Relaxed structures from a DFT study of Mg on Ga's site at the intrinsic stacking fault on (111) in GaN (F-43m)

They can include metastable forms and reference structures, such as a clean host or a free molecule. Learned potentials proposed many of the starting structures, and made any amorphous part.

A guest at one site (Ga95MgN96, charge -1), relaxed in r2SCAN:
192
Lattice="9.543 -5.5097 0 0 11.0193 0 0 0 20.7713" pbc="T T T"
Mg 0 0.001 0.003
Ga 6.362 0.001 0.001
Ga 3.181 5.511 0.001
N 4.773 -2.755 1.953
N 7.953 -2.751 1.954
N 0 0.001 2.04
N 3.183 -0.001 1.954
N 6.362 0.001 1.956
N 1.589 2.759 1.954
N 4.77 2.755 1.953
N 7.949 2.755 1.954
N 0 5.513 1.953
N 3.181 5.511 1.956
N 6.36 5.508 1.954
N 1.594 8.265 1.954
Ga 6.367 -3.675 2.59
Ga 1.578 -0.91 2.602
Ga 4.769 -0.917 2.593
Ga 7.954 -0.92 2.593
Ga 0 1.823 2.602
Ga 3.176 1.835 2.59
Ga 6.363 1.84 2.593
Ga 1.589 4.59 2.593
Ga 4.774 4.593 2.593
Ga 7.965 4.6 2.602
Ga 3.18 7.35 2.593
Ga 0 7.353 2.59
N 6.364 -3.673 4.55
N 1.6 -0.923 4.569
N 4.774 -0.919 4.551
N 7.953 -0.914 4.551
N 0 1.849 4.569
N 3.179 1.837 4.55
N 6.359 1.837 4.551
N 1.59 4.596 4.551
N 4.769 4.59 4.551
N 7.942 4.587 4.569
N 0 7.349 4.55
N 3.184 7.347 4.551
Ga 7.955 -4.592 5.193
Ga 3.185 -1.838 5.197
Ga 6.364 -1.836 5.19
Ga 1.587 0.918 5.193
Ga 4.769 0.918 5.19
Ga 7.952 0.922 5.19
Ga 0 3.679 5.197
Ga 3.178 3.673 5.19
Ga 6.358 3.672 5.197
Ga 1.591 6.432 5.19
Ga 4.774 6.427 5.19
Ga 0 9.187 5.193
N 7.952 -4.59 7.15
N 6.363 -1.836 7.145
N 1.591 0.92 7.15
N 4.771 0.919 7.145
N 7.952 0.921 7.145
N 3.18 3.674 7.145
N 1.591 6.43 7.145
N 4.772 6.428 7.145
N 0 9.183 7.15
N 3.185 -1.838 7.152
N 0 3.679 7.152
N 6.358 3.672 7.152
Ga 4.774 -2.755 7.793
Ga 7.953 -2.753 7.792
Ga 0 0.001 7.792
Ga 3.181 0 7.792
Ga 6.362 0.001 7.79
Ga 1.59 2.756 7.792
Ga 4.769 2.754 7.793
Ga 7.952 2.757 7.792
Ga 0 5.514 7.793
Ga 3.181 5.511 7.79
Ga 6.362 5.51 7.792
Ga 1.591 8.266 7.792
N 4.773 -2.754 9.742
N 7.952 -2.753 9.741
N 0 0.001 9.742
N 3.181 0.001 9.741
N 6.362 0.001 9.74
N 1.591 2.756 9.741
N 4.77 2.755 9.742
N 7.952 2.756 9.741
N 0 5.512 9.742
N 3.181 5.511 9.74
N 6.362 5.511 9.741
N 1.591 8.265 9.741
Ga 7.952 -4.59 10.387
Ga 3.181 -1.835 10.386
Ga 6.362 -1.835 10.388
Ga 1.59 0.92 10.387
Ga 4.771 0.919 10.388
Ga 7.952 0.92 10.388
Ga 0 3.675 10.386
Ga 3.18 3.675 10.388
Ga 6.362 3.674 10.386
Ga 1.591 6.429 10.388
Ga 4.771 6.429 10.388
Ga 0 9.184 10.387
N 7.952 -4.59 12.333
N 3.18 -1.835 12.331
N 6.362 -1.835 12.334
N 1.59 0.919 12.333
N 4.772 0.919 12.334
N 7.952 0.919 12.334
N 0 3.673 12.331
N 3.181 3.675 12.334
N 6.363 3.675 12.331
N 1.591 6.429 12.334
N 4.771 6.429 12.334
N 0 9.184 12.333
Ga 4.77 -2.753 12.981
Ga 7.953 -2.754 12.982
Ga 0 0.001 12.982
Ga 3.181 0.001 12.982
Ga 6.362 0.001 12.984
Ga 1.59 2.756 12.982
Ga 4.773 2.757 12.981
Ga 7.952 2.756 12.982
Ga 0 5.509 12.981
Ga 3.181 5.511 12.984
Ga 6.362 5.511 12.982
Ga 1.59 8.266 12.982
N 4.767 -2.751 14.924
N 7.952 -2.754 14.925
N 0 0.001 14.925
N 3.18 0.002 14.925
N 6.362 0.001 14.929
N 1.591 2.755 14.925
N 4.776 2.758 14.924
N 7.953 2.756 14.925
N 0 5.506 14.924
N 3.181 5.511 14.929
N 6.362 5.511 14.925
N 1.59 8.266 14.925
Ga 6.358 -3.67 15.576
Ga 1.589 -0.916 15.585
Ga 4.769 -0.916 15.583
Ga 7.953 -0.92 15.583
Ga 0 1.836 15.585
Ga 3.184 1.84 15.577
Ga 6.364 1.839 15.583
Ga 1.59 4.59 15.583
Ga 4.774 4.594 15.583
Ga 7.954 4.593 15.585
Ga 0 7.343 15.577
Ga 3.179 7.349 15.583
N 6.351 -3.665 17.51
N 1.589 -0.916 17.522
N 4.768 -0.914 17.526
N 7.951 -0.921 17.526
N 0 1.836 17.522
N 3.192 1.844 17.51
N 6.366 1.839 17.526
N 1.592 4.588 17.526
N 4.775 4.596 17.526
N 7.954 4.593 17.522
N 0 7.334 17.51
N 3.177 7.348 17.526
Ga 7.943 -4.585 18.19
Ga 3.174 -1.832 18.182
Ga 6.358 -1.837 18.18
Ga 1.6 0.925 18.19
Ga 4.772 0.924 18.181
Ga 7.956 0.916 18.18
Ga 0 3.667 18.182
Ga 3.185 3.673 18.18
Ga 6.369 3.678 18.182
Ga 1.587 6.426 18.181
Ga 4.771 6.434 18.18
Ga 0 9.173 18.19
N 7.885 -4.551 20.096
N 3.179 -1.835 20.127
N 6.35 -1.824 20.126
N 4.787 0.924 20.126
N 7.948 0.904 20.126
N 1.658 0.959 20.096
N 0 3.673 20.127
N 3.192 3.686 20.126
N 6.363 3.675 20.127
N 1.595 6.413 20.126
N 4.756 6.433 20.126
N 0 9.106 20.096
Ga 4.767 -2.751 20.769
Ga 7.943 -2.765 20.762
Ga 3.176 0.015 20.762
Ga 1.6 2.745 20.762
Ga 4.776 2.759 20.769
Ga 7.967 2.753 20.762
Ga 0 5.506 20.769
Ga 6.367 5.525 20.762
Ga 1.576 8.263 20.762
